Computed properties of Au2HgGeTe2S2 (C2)

This crystal was built from Ag2HgGeTe4 (I-4; itself a constructed crystal) by replacing 50% of the Te by S in an ordered pattern, then replacing Ag by Au.

Method
Structure relaxed by PBEsol in the program Quantum ESPRESSO. Also run on that structure: the hybrid HSE06 (VASP). Relaxed separately: the machine-learned potential PET-OMAD-S+D3(BJ).

Computing times, on virtual CPUs of a shared Intel Xeon server
Method | k-points | One run
PBEsol (Quantum ESPRESSO) | 6×6×6 | 6.1 min on 8 CPUs
r2SCAN (VASP) | 6×6×6 | not given
HSE06 (VASP) | 3×3×3 | not given
PET-OMAD-S+D3(BJ) | n/a | under 1 s on 1 CPU
One run is the wall time to compute the 8-atom cell from scratch, at fixed geometry with those k-points, plus any analysis of its bands, orbitals and charges, which differs between methods.

An atom moved by 0.9 Å as the cell relaxed, so its bonds may not be those that it was built with. Spin-orbit coupling is left out of the properties listed below, though the crystal holds Hg and Te. The formation energy's elemental references include the S8 molecule. A review of the runs doubts the band gap and volume per atom from r2SCAN (VASP), as this method may have relaxed the cell to another structure than the given one.

Properties
Method | Band gap (eV) | Formation energy (eV/atom) | Volume per atom (Å³)
PBEsol | 0.00 | −0.035 | 26.02
HSE06 | 0.52 | n/a | n/a
PET-OMAD-S+D3(BJ) | n/a | −0.022 | 23.89

It has no band gap in PBEsol. r2SCAN in the program VASP disagrees on the band gap, giving 1.27 eV. Local-orbital PBEsol+D3(BJ) in the program SIESTA has no result, as its relaxation didn't settle in 14 steps.

Stability
At 0 K, PET-OMAD-S+D3(BJ) finds it unstable, with imaginary vibration at the zone centre (down to 41i cm⁻¹).

Structure
The crystal is monoclinic (C2). Its primitive cell in POSCAR format:
Au2HgGeTe2S2
1.0
-2.7812 3.2434 5.8504
2.7812 -3.2434 5.8504
2.7487 3.1922 -5.8504
Ge Au Te S Hg
1 2 2 2 1
Direct
0.7278 0.2278 0.5
0.1114 0.1114 0
0.244 0.744 0.5
0.6775 0.0753 0.0117
0.0636 0.6658 0.9883
0.8267 0.8794 0.4647
0.4147 0.362 0.5353
0.4342 0.4342 0